Relaxed structures from a DFT study of an adlayer of atomic H on Si-terminated IrSi(011) (axes b < a < c)

They can include metastable forms and reference structures, such as a clean host or a free molecule. Learned potentials proposed many of the starting structures, and made any amorphous part.

A slab (H28Ir48Si48), relaxed in rev-vdW-DF2 with the first 48 atoms held:
124
Lattice="13.176 0 0 -5.5698 11.9409 0 0 0 22.5" pbc="T T F"
Si 6.923 2.416 6
Si -0.296 2.818 6
Si 2.237 5.401 6
Si 8.194 5.803 6
Si -2.449 8.386 6
Si 3.507 8.788 6
Si 6.04 11.371 6
Si -1.179 11.774 6
Ir 0.398 0.6 6.788
Ir 4.62 2.107 6.788
Ir 8.888 3.585 6.788
Ir -0.066 5.092 6.788
Ir 4.201 6.571 6.788
Ir 8.423 8.078 6.788
Ir -0.485 9.556 6.788
Ir 3.737 11.063 6.788
Ir 6.696 0.194 7.05
Ir 10.963 1.672 7.05
Ir 2.009 3.179 7.05
Ir 6.277 4.657 7.05
Ir -2.677 6.164 7.05
Ir 1.59 7.643 7.05
Ir 5.812 9.15 7.05
Ir -3.096 10.628 7.05
Si 2.703 0.961 7.837
Si 8.66 1.364 7.837
Si 11.193 3.947 7.837
Si 3.973 4.349 7.837
Si 6.506 6.932 7.837
Si -0.713 7.334 7.837
Si 1.82 9.917 7.837
Si 7.777 10.319 7.837
Si 12.434 0.724 8.916
Si 5.215 1.126 8.916
Si 7.747 3.709 8.916
Si 0.528 4.111 8.916
Si 3.061 6.694 8.916
Si 9.018 7.096 8.916
Si -1.625 9.68 8.916
Si 4.331 10.082 8.916
Ir 10.131 0.415 9.704
Ir 1.222 1.894 9.704
Ir 5.444 3.401 9.704
Ir 9.712 4.879 9.704
Ir 0.758 6.386 9.704
Ir 5.025 7.864 9.704
Ir -3.929 9.371 9.704
Ir 0.339 10.849 9.704
Ir 7.511 1.498 10.024
Ir -1.369 2.955 9.959
Ir 2.83 4.489 9.985
Ir 7.113 5.937 9.965
Ir -1.855 7.476 9.98
Ir 2.428 8.927 9.971
Ir 6.634 10.457 9.983
Ir -2.25 11.91 9.966
Si 3.486 2.275 10.626
Si -1.194 5.263 10.625
Si 7.297 8.245 10.625
Si 2.593 11.23 10.644
Si 9.525 2.633 10.657
Si 4.819 5.623 10.678
Si 0.132 8.614 10.678
Si -4.546 11.59 10.672
Si 0.03 1.822 11.84
Si 5.926 2.297 11.791
Si 8.507 4.816 11.839
Si 1.256 5.264 11.812
Si 3.825 7.798 11.839
Si -3.42 8.258 11.81
Si 5.072 11.233 11.8
Si -0.822 10.802 11.859
Ir 10.885 1.58 12.542
Ir 1.985 3 12.541
Ir -2.698 5.986 12.529
Ir 1.499 7.553 12.548
Ir 5.787 8.965 12.54
Ir -3.178 10.548 12.548
Ir 4.038 1.025 12.613
Ir -0.656 3.998 12.604
Ir 6.181 4.568 12.563
Ir 7.843 6.989 12.607
Ir 3.152 9.982 12.618
Ir 6.682 0.06 12.728
Ir 8.21 2.569 12.725
Ir 3.515 5.555 12.829
Ir -1.159 8.55 12.835
Ir 7.326 11.515 12.825
Si 9.029 0.352 13.547
Si 10.283 3.766 13.55
Si -0.411 6.327 13.538
Si 8.099 9.314 13.541
Si 1.83 0.793 13.577
H 7.008 1.566 13.622
Si 4.282 3.35 13.554
Si 5.642 6.759 13.584
Si 0.965 9.704 13.619
H 2.488 5.116 14.006
H -2.199 8.106 13.999
H 6.287 11.088 13.995
H 11.133 1.587 14.117
H 1.778 3.12 14.119
H 6.43 4.503 14.138
H 10.287 6.092 14.109
H 1.725 7.496 14.126
H 5.594 9.086 14.119
H -2.953 10.509 14.126
H 4.301 1.044 14.203
H -0.376 4.009 14.191
H 8.144 6.989 14.191
H 3.457 9.984 14.204
H 13.11 0.082 14.328
H 8.259 2.994 14.275
H 3.736 6.087 14.323
H -0.965 9.067 14.338
H 0.753 11.816 14.269
H 9.166 0.273 15.032
H 4.409 3.223 15.036
H 10.192 3.846 15.037
H -0.27 6.201 15.02
H 8.24 9.186 15.023
H 1.766 0.878 15.068
H 5.575 6.848 15.074
H 0.924 9.724 15.113

A slab (H28Ir48Si48), relaxed in rev-vdW-DF2 with the first 48 atoms held:
124
Lattice="13.176 0 0 -5.5698 11.9409 0 0 0 22.5" pbc="T T F"
Si 6.923 2.416 6
Si -0.296 2.818 6
Si 2.237 5.401 6
Si 8.194 5.803 6
Si -2.449 8.386 6
Si 3.507 8.788 6
Si 6.04 11.371 6
Si -1.179 11.774 6
Ir 0.398 0.6 6.788
Ir 4.62 2.107 6.788
Ir 8.888 3.585 6.788
Ir -0.066 5.092 6.788
Ir 4.201 6.571 6.788
Ir 8.423 8.078 6.788
Ir -0.485 9.556 6.788
Ir 3.737 11.063 6.788
Ir 6.696 0.194 7.05
Ir 10.963 1.672 7.05
Ir 2.009 3.179 7.05
Ir 6.277 4.657 7.05
Ir -2.677 6.164 7.05
Ir 1.59 7.643 7.05
Ir 5.812 9.15 7.05
Ir -3.096 10.628 7.05
Si 2.703 0.961 7.837
Si 8.66 1.364 7.837
Si 11.193 3.947 7.837
Si 3.973 4.349 7.837
Si 6.506 6.932 7.837
Si -0.713 7.334 7.837
Si 1.82 9.917 7.837
Si 7.777 10.319 7.837
Si 12.434 0.724 8.916
Si 5.215 1.126 8.916
Si 7.747 3.709 8.916
Si 0.528 4.111 8.916
Si 3.061 6.694 8.916
Si 9.018 7.096 8.916
Si -1.625 9.68 8.916
Si 4.331 10.082 8.916
Ir 10.131 0.415 9.704
Ir 1.222 1.894 9.704
Ir 5.444 3.401 9.704
Ir 9.712 4.879 9.704
Ir 0.758 6.386 9.704
Ir 5.025 7.864 9.704
Ir -3.929 9.371 9.704
Ir 0.339 10.849 9.704
Ir 7.505 1.494 9.967
Ir -1.369 2.967 9.965
Ir 2.82 4.48 9.966
Ir 7.12 5.953 9.981
Ir -1.868 7.476 9.972
Ir 2.419 8.934 9.983
Ir 6.623 10.452 9.965
Ir -2.249 11.925 9.98
Si 9.523 2.632 10.627
Si -1.199 5.274 10.632
Si 4.834 5.619 10.624
Si -4.533 11.591 10.622
Si 3.505 2.262 10.679
Si 7.305 8.238 10.668
Si 0.116 8.613 10.678
Si 2.618 11.216 10.679
Si 0.002 1.868 11.835
Si 5.903 2.284 11.843
Si 8.496 4.852 11.804
Si 1.218 5.268 11.826
Si 3.8 7.852 11.807
Si -3.463 8.265 11.813
Si -0.858 10.823 11.831
Si 5.026 11.247 11.845
Ir 10.847 1.592 12.545
Ir 6.126 4.564 12.539
Ir -2.721 6.02 12.526
Ir 1.436 7.557 12.548
Ir 5.793 9.022 12.539
Ir -3.221 10.538 12.527
Ir 6.683 0.077 12.579
Ir 8.161 2.603 12.607
Ir 1.983 3.054 12.551
Ir -0.697 4.023 12.627
Ir 3.461 5.593 12.606
Ir 7.285 11.537 12.607
Ir 4.01 1.06 12.839
Ir 7.811 7.027 12.815
Ir -1.195 8.569 12.831
Ir 3.139 10.014 12.831
Si 10.219 3.773 13.521
Si 5.479 6.792 13.537
Si 8.916 0.52 13.585
Si 1.677 0.822 13.55
Si 4.186 3.499 13.581
Si -0.443 6.347 13.56
Si 8.018 9.45 13.562
Si 0.863 9.802 13.602
H 7.857 5.88 13.96
H -2.265 8.172 13.982
H 3.201 8.909 14.019
H -1.504 11.913 14.04
H 11.122 1.56 14.116
H 1.8 3.258 14.125
H 6.311 4.422 14.117
H 10.309 6.101 14.11
H 1.621 7.413 14.127
H 5.685 9.214 14.119
H -3.056 10.462 14.109
H 6.566 0.294 14.155
H 8.076 2.895 14.191
H -0.445 4.018 14.22
H 3.348 5.868 14.19
H 7.172 11.826 14.188
H 4.396 1.5 14.329
H 8.163 7.41 14.328
H 3.556 10.447 14.314
H -1.042 8.985 14.368
H 1.512 0.875 15.033
H 10.057 3.867 15.002
H -0.332 6.237 15.045
H 5.308 6.862 15.019
H 9.028 0.491 15.075
H 4.29 3.487 15.072
H 8.138 9.423 15.051
H 0.759 9.883 15.092

A slab (H28Ir48Si48), relaxed in rev-vdW-DF2 with the first 48 atoms held:
124
Lattice="13.176 0 0 -5.5698 11.9409 0 0 0 22.5" pbc="T T F"
Si 6.923 2.416 6
Si -0.296 2.818 6
Si 2.237 5.401 6
Si 8.194 5.803 6
Si -2.449 8.386 6
Si 3.507 8.788 6
Si 6.04 11.371 6
Si -1.179 11.774 6
Ir 0.398 0.6 6.788
Ir 4.62 2.107 6.788
Ir 8.888 3.585 6.788
Ir -0.066 5.092 6.788
Ir 4.201 6.571 6.788
Ir 8.423 8.078 6.788
Ir -0.485 9.556 6.788
Ir 3.737 11.063 6.788
Ir 6.696 0.194 7.05
Ir 10.963 1.672 7.05
Ir 2.009 3.179 7.05
Ir 6.277 4.657 7.05
Ir -2.677 6.164 7.05
Ir 1.59 7.643 7.05
Ir 5.812 9.15 7.05
Ir -3.096 10.628 7.05
Si 2.703 0.961 7.837
Si 8.66 1.364 7.837
Si 11.193 3.947 7.837
Si 3.973 4.349 7.837
Si 6.506 6.932 7.837
Si -0.713 7.334 7.837
Si 1.82 9.917 7.837
Si 7.777 10.319 7.837
Si 12.434 0.724 8.916
Si 5.215 1.126 8.916
Si 7.747 3.709 8.916
Si 0.528 4.111 8.916
Si 3.061 6.694 8.916
Si 9.018 7.096 8.916
Si -1.625 9.68 8.916
Si 4.331 10.082 8.916
Ir 10.131 0.415 9.704
Ir 1.222 1.894 9.704
Ir 5.444 3.401 9.704
Ir 9.712 4.879 9.704
Ir 0.758 6.386 9.704
Ir 5.025 7.864 9.704
Ir -3.929 9.371 9.704
Ir 0.339 10.849 9.704
Ir 7.507 1.494 9.969
Ir -1.371 2.967 9.983
Ir 2.819 4.494 9.958
Ir 7.118 5.952 9.973
Ir -1.867 7.465 9.982
Ir 2.42 8.934 9.992
Ir 6.622 10.449 9.961
Ir -2.25 11.922 9.963
Si 3.489 2.289 10.63
Si 9.52 2.636 10.626
Si 4.836 5.62 10.629
Si -4.532 11.586 10.622
Si -1.185 5.252 10.672
Si 7.309 8.232 10.673
Si 0.113 8.613 10.68
Si 2.617 11.217 10.676
Si 0 1.873 11.81
Si 5.908 2.281 11.835
Si 8.495 4.856 11.798
Si 1.208 5.28 11.837
Si 3.806 7.842 11.813
Si -3.455 8.268 11.825
Si -0.868 10.818 11.847
Si 5.021 11.237 11.833
Ir 10.813 1.567 12.54
Ir 1.969 3.068 12.516
Ir 6.131 4.568 12.525
Ir -2.707 6.013 12.545
Ir 5.802 9.021 12.544
Ir -3.207 10.562 12.536
Ir 6.674 0.067 12.576
Ir 3.991 1.043 12.62
Ir 8.155 2.602 12.612
Ir 3.466 5.576 12.611
Ir 1.442 7.556 12.567
Ir 7.278 11.552 12.597
Ir -0.696 4.037 12.826
Ir 7.822 7.028 12.823
Ir -1.196 8.578 12.839
Ir 3.144 10.008 12.828
Si 1.722 0.815 13.503
Si 4.204 3.407 13.519
Si 10.158 3.788 13.549
Si 5.486 6.781 13.536
Si 8.88 0.516 13.593
Si -0.443 6.421 13.616
Si 8.031 9.461 13.557
Si 0.87 9.808 13.618
H -0.617 2.882 13.962
H 7.859 5.895 13.985
H -2.246 8.198 14.017
H 3.191 8.913 14.025
H 6.484 0.305 14.145
H 11.013 1.426 14.117
H 1.874 3.251 14.097
H 6.283 4.433 14.107
H 10.302 6.118 14.127
H 1.668 7.405 14.14
H 5.695 9.203 14.125
H -2.989 10.583 14.115
H 4.242 1.101 14.213
H 8.011 2.871 14.196
H 3.383 5.817 14.201
H 7.209 11.846 14.18
H 8.164 7.425 14.335
H -1.048 9.092 14.347
H 3.598 10.459 14.295
H -0.347 4.359 14.355
H 1.552 0.913 14.983
H 4.325 3.323 15.003
H 9.992 3.856 15.032
H 5.313 6.858 15.017
H 8.153 9.436 15.047
H 8.989 0.487 15.083
H -0.347 6.364 15.107
H 0.785 9.873 15.109

A slab (H32Ir48Si48), relaxed in rev-vdW-DF2 with the first 48 atoms held:
128
Lattice="13.176 0 0 -5.5698 11.9409 0 0 0 22.5" pbc="T T F"
Si 6.923 2.416 6
Si -0.296 2.818 6
Si 2.237 5.401 6
Si 8.194 5.803 6
Si -2.449 8.386 6
Si 3.507 8.788 6
Si 6.04 11.371 6
Si -1.179 11.774 6
Ir 0.398 0.6 6.788
Ir 4.62 2.107 6.788
Ir 8.888 3.585 6.788
Ir -0.066 5.092 6.788
Ir 4.201 6.571 6.788
Ir 8.423 8.078 6.788
Ir -0.485 9.556 6.788
Ir 3.737 11.063 6.788
Ir 6.696 0.194 7.05
Ir 10.963 1.672 7.05
Ir 2.009 3.179 7.05
Ir 6.277 4.657 7.05
Ir -2.677 6.164 7.05
Ir 1.59 7.643 7.05
Ir 5.812 9.15 7.05
Ir -3.096 10.628 7.05
Si 2.703 0.961 7.837
Si 8.66 1.364 7.837
Si 11.193 3.947 7.837
Si 3.973 4.349 7.837
Si 6.506 6.932 7.837
Si -0.713 7.334 7.837
Si 1.82 9.917 7.837
Si 7.777 10.319 7.837
Si 12.434 0.724 8.916
Si 5.215 1.126 8.916
Si 7.747 3.709 8.916
Si 0.528 4.111 8.916
Si 3.061 6.694 8.916
Si 9.018 7.096 8.916
Si -1.625 9.68 8.916
Si 4.331 10.082 8.916
Ir 10.131 0.415 9.704
Ir 1.222 1.894 9.704
Ir 5.444 3.401 9.704
Ir 9.712 4.879 9.704
Ir 0.758 6.386 9.704
Ir 5.025 7.864 9.704
Ir -3.929 9.371 9.704
Ir 0.339 10.849 9.704
Ir 7.519 1.503 9.989
Ir -1.375 2.972 9.992
Ir 2.833 4.488 9.989
Ir 7.114 5.957 9.992
Ir -1.854 7.473 9.989
Ir 2.428 8.942 9.992
Ir 6.636 10.459 9.989
Ir -2.259 11.927 9.991
Si 3.52 2.266 10.68
Si 9.496 2.655 10.684
Si -1.166 5.251 10.68
Si 4.809 5.64 10.684
Si 7.324 8.237 10.68
Si 0.123 8.625 10.684
Si 2.637 11.222 10.68
Si -4.564 11.611 10.684
Si 0.058 1.919 11.804
Si 5.96 2.359 11.805
Si 8.548 4.904 11.804
Si 1.273 5.344 11.805
Si 3.862 7.889 11.804
Si -3.413 8.33 11.805
Si -0.825 10.874 11.804
Si 5.076 11.315 11.805
Ir 6.734 0.101 12.567
Ir 10.863 1.667 12.575
Ir 2.047 3.087 12.567
Ir 6.176 4.652 12.574
Ir -2.639 6.072 12.566
Ir 1.49 7.637 12.575
Ir 5.85 9.057 12.568
Ir -3.196 10.622 12.574
Ir 4.1 1.117 12.857
Ir 8.212 2.697 12.863
Ir -0.587 4.102 12.857
Ir 3.525 5.682 12.863
Ir 7.903 7.087 12.857
Ir -1.161 8.668 12.863
Ir 3.216 10.072 12.857
Ir 7.328 11.653 12.862
Si 8.99 0.534 13.617
Si 1.811 0.913 13.617
Si 4.303 3.519 13.617
Si 10.301 3.898 13.617
Si -0.383 6.504 13.617
Si 5.615 6.883 13.617
Si 8.107 9.489 13.617
Si 0.928 9.869 13.617
H 4.154 0.018 14.051
H 6.574 0.228 14.149
H 7.196 2.283 14.06
H -0.532 3.003 14.05
H 1.887 3.212 14.149
H 2.51 5.268 14.06
H 7.957 5.989 14.051
H -2.799 6.199 14.148
H -2.176 8.253 14.06
H 3.271 8.972 14.05
H 5.69 9.182 14.149
H 6.312 11.238 14.059
H 11.041 1.572 14.156
H 6.355 4.558 14.156
H 1.668 7.542 14.156
H -3.018 10.528 14.156
H 13.056 0.236 14.366
H 4.511 1.483 14.359
H 8.37 3.221 14.366
H -0.176 4.469 14.359
H 3.684 6.206 14.366
H 8.315 7.453 14.359
H -1.003 9.193 14.366
H 3.627 10.439 14.359
H 9.091 0.481 15.11
H 1.725 0.988 15.11
H 4.404 3.466 15.11
H 10.214 3.975 15.11
H -0.283 6.452 15.11
H 5.528 6.959 15.11
H 8.208 9.437 15.11
H 0.841 9.945 15.11

A slab (H32Ir48Si48), relaxed in rev-vdW-DF2 with the first 48 atoms held:
128
Lattice="13.176 0 0 -5.5698 11.9409 0 0 0 22.5" pbc="T T F"
Si 6.923 2.416 6
Si -0.296 2.818 6
Si 2.237 5.401 6
Si 8.194 5.803 6
Si -2.449 8.386 6
Si 3.507 8.788 6
Si 6.04 11.371 6
Si -1.179 11.774 6
Ir 0.398 0.6 6.788
Ir 4.62 2.107 6.788
Ir 8.888 3.585 6.788
Ir -0.066 5.092 6.788
Ir 4.201 6.571 6.788
Ir 8.423 8.078 6.788
Ir -0.485 9.556 6.788
Ir 3.737 11.063 6.788
Ir 6.696 0.194 7.05
Ir 10.963 1.672 7.05
Ir 2.009 3.179 7.05
Ir 6.277 4.657 7.05
Ir -2.677 6.164 7.05
Ir 1.59 7.643 7.05
Ir 5.812 9.15 7.05
Ir -3.096 10.628 7.05
Si 2.703 0.961 7.837
Si 8.66 1.364 7.837
Si 11.193 3.947 7.837
Si 3.973 4.349 7.837
Si 6.506 6.932 7.837
Si -0.713 7.334 7.837
Si 1.82 9.917 7.837
Si 7.777 10.319 7.837
Si 12.434 0.724 8.916
Si 5.215 1.126 8.916
Si 7.747 3.709 8.916
Si 0.528 4.111 8.916
Si 3.061 6.694 8.916
Si 9.018 7.096 8.916
Si -1.625 9.68 8.916
Si 4.331 10.082 8.916
Ir 10.131 0.415 9.704
Ir 1.222 1.894 9.704
Ir 5.444 3.401 9.704
Ir 9.712 4.879 9.704
Ir 0.758 6.386 9.704
Ir 5.025 7.864 9.704
Ir -3.929 9.371 9.704
Ir 0.339 10.849 9.704
Ir 2.819 4.468 9.908
Ir 6.62 10.447 9.903
Ir 7.526 1.513 9.987
Ir -1.851 7.504 9.998
Ir 2.439 8.957 10
Ir -1.381 2.973 10.064
Ir 7.1 5.946 10.061
Ir -2.288 11.906 10.089
Si 3.526 2.285 10.641
Si 7.317 8.265 10.636
Si 9.503 2.634 10.739
Si -1.185 5.288 10.66
Si 0.155 8.619 10.661
Si 2.656 11.242 10.681
Si 4.777 5.609 10.758
Si -4.606 11.565 10.772
Si 0.072 1.926 11.787
Si 5.991 2.427 11.834
Si 8.572 4.898 11.798
Si 1.329 5.374 11.809
Si 3.864 7.925 11.805
Si -3.403 8.399 11.845
Si -0.825 10.86 11.775
Si 5.141 11.411 11.846
Ir 6.702 0.12 12.526
Ir 2.06 3.17 12.487
Ir 5.853 9.169 12.482
Ir -2.667 6.133 12.588
Ir 1.523 7.621 12.565
Ir -0.611 4.114 12.735
Ir 7.849 7.106 12.741
Ir 4.069 1.128 12.754
Ir 10.937 1.696 12.81
Ir 6.248 4.658 12.822
Ir -1.106 8.63 12.764
Ir 8.263 2.705 12.923
Ir 3.642 5.758 12.867
Ir 3.176 10.098 12.852
Ir 7.46 11.738 12.9
Ir -3.145 10.636 13.004
Si 4.261 3.476 13.58
Si 10.276 3.992 13.647
Si -0.379 6.448 13.573
Si 5.555 7.005 13.618
Si 8.024 9.406 13.611
Si 0.875 9.875 13.596
Si 8.944 0.51 13.65
Si 1.762 1.063 13.655
H -0.99 2.632 13.671
H 7.475 5.63 13.679
H -1.832 11.649 13.747
H -2.099 9.544 13.892
H 3.271 8.956 14
H 6.493 0.236 14.105
H 7.281 2.215 14.124
H 1.887 3.417 14.057
H 1.686 7.552 14.148
H 5.678 9.367 14.057
H -2.81 6.378 14.155
H 4.531 1.387 14.269
H -0.193 4.297 14.275
H 8.284 7.306 14.275
H 10.891 1.343 14.362
H 8.405 3.21 14.436
H 6.217 4.318 14.374
H -1.127 8.326 14.37
H 3.531 10.396 14.386
H 2.626 5.671 14.464
H 6.548 11.424 14.544
H -3.361 10.542 14.573
H 3.418 5.721 14.715
H 7.225 11.861 14.743
H 8.955 0.433 15.146
H 1.705 1.246 15.14
H 4.22 3.395 15.076
H 10.271 4.083 15.14
H -0.209 6.339 15.055
H 5.505 7.176 15.107
H 7.934 9.324 15.104
H 0.727 9.965 15.082

A slab (H32Ir48Si48), relaxed in rev-vdW-DF2 with the first 48 atoms held:
128
Lattice="13.176 0 0 -5.5698 11.9409 0 0 0 22.5" pbc="T T F"
Si 6.923 2.416 6
Si -0.296 2.818 6
Si 2.237 5.401 6
Si 8.194 5.803 6
Si -2.449 8.386 6
Si 3.507 8.788 6
Si 6.04 11.371 6
Si -1.179 11.774 6
Ir 0.398 0.6 6.788
Ir 4.62 2.107 6.788
Ir 8.888 3.585 6.788
Ir -0.066 5.092 6.788
Ir 4.201 6.571 6.788
Ir 8.423 8.078 6.788
Ir -0.485 9.556 6.788
Ir 3.737 11.063 6.788
Ir 6.696 0.194 7.05
Ir 10.963 1.672 7.05
Ir 2.009 3.179 7.05
Ir 6.277 4.657 7.05
Ir -2.677 6.164 7.05
Ir 1.59 7.643 7.05
Ir 5.812 9.15 7.05
Ir -3.096 10.628 7.05
Si 2.703 0.961 7.837
Si 8.66 1.364 7.837
Si 11.193 3.947 7.837
Si 3.973 4.349 7.837
Si 6.506 6.932 7.837
Si -0.713 7.334 7.837
Si 1.82 9.917 7.837
Si 7.777 10.319 7.837
Si 12.434 0.724 8.916
Si 5.215 1.126 8.916
Si 7.747 3.709 8.916
Si 0.528 4.111 8.916
Si 3.061 6.694 8.916
Si 9.018 7.096 8.916
Si -1.625 9.68 8.916
Si 4.331 10.082 8.916
Ir 10.131 0.415 9.704
Ir 1.222 1.894 9.704
Ir 5.444 3.401 9.704
Ir 9.712 4.879 9.704
Ir 0.758 6.386 9.704
Ir 5.025 7.864 9.704
Ir -3.929 9.371 9.704
Ir 0.339 10.849 9.704
Ir -1.875 7.439 9.91
Ir 7.521 1.511 9.998
Ir -1.359 2.978 9.985
Ir 2.834 4.49 10.001
Ir 7.117 5.965 10.001
Ir 2.406 8.943 10.006
Ir 6.635 10.46 9.992
Ir -2.253 11.932 9.974
Si 9.535 2.65 10.63
Si 3.525 2.263 10.699
Si -1.175 5.266 10.673
Si 4.81 5.642 10.684
Si 7.338 8.241 10.683
Si 2.62 11.226 10.689
Si -4.552 11.606 10.664
Si 0.044 8.621 10.78
Si 0.064 1.906 11.798
Si 5.949 2.357 11.835
Si 8.569 4.936 11.802
Si 1.257 5.354 11.806
Si 3.843 7.895 11.797
Si -3.308 8.329 11.809
Si -0.799 10.916 11.838
Si 5.069 11.307 11.802
Ir -3.192 10.633 12.53
Ir 6.745 0.157 12.637
Ir 10.867 1.639 12.55
Ir 8.202 2.691 12.642
Ir 2.029 3.107 12.58
Ir 6.161 4.65 12.579
Ir -2.571 6.162 12.599
Ir 1.438 7.666 12.586
Ir 5.853 9.04 12.561
Ir -0.631 4.069 12.813
Ir 7.913 7.078 12.847
Ir 3.221 10.069 12.841
Ir 7.339 11.632 12.838
Ir 4.085 1.148 12.898
Ir 3.496 5.701 12.852
Ir -1.148 8.814 13.298
Si 10.217 3.886 13.536
Si 8.955 0.597 13.604
Si 1.794 0.932 13.617
Si 4.287 3.549 13.638
Si -0.365 6.452 13.623
Si 5.623 6.868 13.609
Si 8.122 9.468 13.584
Si 1.002 9.959 13.755
H -0.585 2.932 13.969
H 7.969 5.93 13.991
H 6.293 11.225 14.009
H 11.023 1.551 14.134
H 2.502 5.268 14.062
H 3.253 8.995 14.058
H 5.698 9.158 14.145
H -3.109 10.684 14.115
H 4.116 0.139 14.176
H 6.613 0.381 14.213
H 8.074 2.945 14.231
H 1.845 3.239 14.159
H 6.366 4.485 14.156
H -2.749 6.234 14.185
H 1.651 7.58 14.164
H 3.663 6.292 14.329
H -2.362 8.651 14.328
H -1.058 10.016 14.338
H 3.724 10.54 14.285
H 13.048 0.161 14.362
H 4.566 1.55 14.369
H -0.304 4.346 14.352
H 8.298 7.429 14.359
H -0.764 8.133 14.704
H 10.066 3.956 15.021
H 9.082 0.543 15.094
H 1.674 0.994 15.108
H 4.363 3.523 15.133
H -0.128 6.237 15.087
H 5.538 6.935 15.102
H 8.255 9.435 15.076
H 1.083 10.016 15.248

A slab (H32Ir48Si48), relaxed in rev-vdW-DF2 with the first 48 atoms held:
128
Lattice="13.176 0 0 -5.5698 11.9409 0 0 0 22.5" pbc="T T F"
Si 6.923 2.416 6
Si -0.296 2.818 6
Si 2.237 5.401 6
Si 8.194 5.803 6
Si -2.449 8.386 6
Si 3.507 8.788 6
Si 6.04 11.371 6
Si -1.179 11.774 6
Ir 0.398 0.6 6.788
Ir 4.62 2.107 6.788
Ir 8.888 3.585 6.788
Ir -0.066 5.092 6.788
Ir 4.201 6.571 6.788
Ir 8.423 8.078 6.788
Ir -0.485 9.556 6.788
Ir 3.737 11.063 6.788
Ir 6.696 0.194 7.05
Ir 10.963 1.672 7.05
Ir 2.009 3.179 7.05
Ir 6.277 4.657 7.05
Ir -2.677 6.164 7.05
Ir 1.59 7.643 7.05
Ir 5.812 9.15 7.05
Ir -3.096 10.628 7.05
Si 2.703 0.961 7.837
Si 8.66 1.364 7.837
Si 11.193 3.947 7.837
Si 3.973 4.349 7.837
Si 6.506 6.932 7.837
Si -0.713 7.334 7.837
Si 1.82 9.917 7.837
Si 7.777 10.319 7.837
Si 12.434 0.724 8.916
Si 5.215 1.126 8.916
Si 7.747 3.709 8.916
Si 0.528 4.111 8.916
Si 3.061 6.694 8.916
Si 9.018 7.096 8.916
Si -1.625 9.68 8.916
Si 4.331 10.082 8.916
Ir 10.131 0.415 9.704
Ir 1.222 1.894 9.704
Ir 5.444 3.401 9.704
Ir 9.712 4.879 9.704
Ir 0.758 6.386 9.704
Ir 5.025 7.864 9.704
Ir -3.929 9.371 9.704
Ir 0.339 10.849 9.704
Ir 7.502 1.488 9.906
Ir -1.87 7.459 9.906
Ir 2.838 4.516 9.99
Ir 6.642 10.486 9.99
Ir 11.774 2.951 10.092
Ir 7.117 5.965 10.055
Ir 2.401 8.922 10.091
Ir -2.255 11.936 10.055
Si -1.167 5.277 10.643
Si 2.637 11.248 10.643
Si 3.514 2.309 10.663
Si 4.839 5.621 10.7
Si 7.317 8.279 10.663
Si -4.534 11.592 10.699
Si 9.455 2.61 10.769
Si 0.082 8.581 10.769
Si 0.074 1.914 11.78
Si 6.016 2.443 11.839
Si 8.559 4.918 11.789
Si 1.297 5.419 11.848
Si 3.877 7.885 11.78
Si -3.358 8.413 11.839
Si -0.814 10.889 11.789
Si 5.1 11.389 11.848
Ir 6.726 0.207 12.485
Ir -2.647 6.177 12.485
Ir 2.008 3.151 12.562
Ir 5.811 9.121 12.563
Ir 4.047 1.139 12.747
Ir 7.851 7.109 12.747
Ir -0.644 4.118 12.756
Ir 6.253 4.66 12.768
Ir 3.607 5.664 12.807
Ir 3.159 10.088 12.756
Ir -3.12 10.63 12.768
Ir 7.41 11.634 12.806
Ir 8.347 2.777 12.897
Ir -1.027 8.747 12.896
Ir 10.913 1.671 13.006
Ir 1.541 7.642 13.006
Si 8.899 0.455 13.616
Si 1.732 0.986 13.622
Si 4.254 3.458 13.615
Si -0.474 6.426 13.616
Si 5.535 6.956 13.623
Si 8.057 9.428 13.615
Si 10.237 4.054 13.651
H 7.484 5.626 13.654
Si 0.864 10.024 13.65
H -1.888 11.596 13.654
H -0.973 2.702 13.755
H 2.83 8.672 13.756
H 11.978 0.613 13.918
H 2.607 6.585 13.918
H 6.514 0.442 14.051
H 1.857 3.373 14.133
H -2.859 6.411 14.051
H 5.66 9.344 14.133
H 4.449 1.299 14.294
H 6.193 4.333 14.323
H -0.173 4.363 14.271
H 8.253 7.27 14.293
H -3.18 10.304 14.323
H 3.631 10.334 14.271
H 3.512 5.316 14.409
H 7.316 11.289 14.409
H 7.409 2.496 14.53
H -1.963 8.46 14.529
H 10.688 1.574 14.574
H 1.314 7.543 14.574
H 8.11 2.889 14.739
H -1.268 8.861 14.738
H 8.802 0.377 15.109
H 1.656 1.079 15.113
H 4.346 3.318 15.1
H 10.181 4.242 15.136
H -0.572 6.347 15.109
H 5.46 7.049 15.114
H 8.149 9.29 15.101
H 0.807 10.212 15.136
